Cubic Ti7Ge from first principles

Ti7Ge was built from V7Ge (Pm-3; itself a constructed crystal) by replacing V by Ti.

How was it computed?
r2SCAN: meta-GGA DFT (our DFT code), gave the structure
HSE06: hybrid DFT (our DFT code), at the r2SCAN geometry
PBEsol: plane-wave DFT (our DFT code), relaxed for itself
MACE-MPA-0: machine-learned potential, relaxed for itself

Computing times, on virtual CPUs of a shared AMD EPYC server
Method | k-points | One run
r2SCAN (our DFT code) | 8×8×8 | 46 s on 1 CPU
PBEsol (our DFT code) | 8×8×8 | 36 s on 1 CPU
OFR2 (VASP) | 8×8×8 | not given
r2SCAN+SOC (our DFT code) | 8×8×8 | 2.8 min on 6 CPUs
HSE06 (our DFT code) | 7×7×7 | 45 s on 6 CPUs
MACE-MPA-0 | n/a | under 1 s on 1 CPU
PBEsol+DMFT (w2dynamics) | 10×10×10 | not given
One run is the wall time to compute the 8-atom cell from scratch, at fixed geometry with those k-points, plus any analysis of its bands, orbitals and charges, which differs between methods. DMFT's k-points and times are for primitive cells, which can have fewer atoms, and one run covers its bands and all the iterations of its loop.

A machine-learned potential finds that this structure, once disturbed, distorts and gains at least 7 meV per atom. HSE06 tends to make a metal's bands too wide and its moments too large, so a GGA is often nearer to measurement. The density of states is a broadened average over interpolated bands, and can be 20% or more from the value at the Fermi level itself.

What does the calculation predict?
Property | Method and value
Formation energy (eV/atom) | r2SCAN gives −0.156, PBEsol gives −0.185, MACE-MPA-0 gives −0.164
Volume per atom (Å³) | r2SCAN gives 16.69, PBEsol gives 16.13, MACE-MPA-0 gives 16.31
Bulk modulus (GPa) | PBEsol gives 120, MACE-MPA-0 gives 112
Density of states at E_F (states/eV per atom) | r2SCAN gives 1.49, HSE06 gives 0.94, PBEsol gives 1.66
Shear modulus (GPa) | PBEsol gives 33, MACE-MPA-0 gives 25
Debye temperature from elasticity (K) | PBEsol gives 334, MACE-MPA-0 gives 292
Highest phonon at Γ (cm⁻¹) | PBEsol gives 297, MACE-MPA-0 gives 242

It has no band gap in r2SCAN, and the states at the Fermi level are mainly Ti d. It has none in HSE06 either. Dynamical mean-field theory (PBEsol+DMFT in w2dynamics; U = 3.7 eV and J = 0.57 eV on Ti d) describes the paramagnet at 600 K. Such results depend on U and J. The paramagnet is a Fermi liquid. It has a mass enhancement of 1.3 and no large unscreened d moment.

What is known of its stability?
At 0 K, PBEsol finds no imaginary vibration at the zone centre.

Where are the atoms?
The crystal is cubic (Pm-3). Its primitive cell in POSCAR format:
Ti7Ge
1.0
5.111 0 0
0 5.111 0
0 0 5.111
Ti Ge
7 1
Direct
0 0 0
0.248 0 0.5
0.752 0 0.5
0.5 0.248 0
0.5 0.752 0
0 0.5 0.248
0 0.5 0.752
0.5 0.5 0.5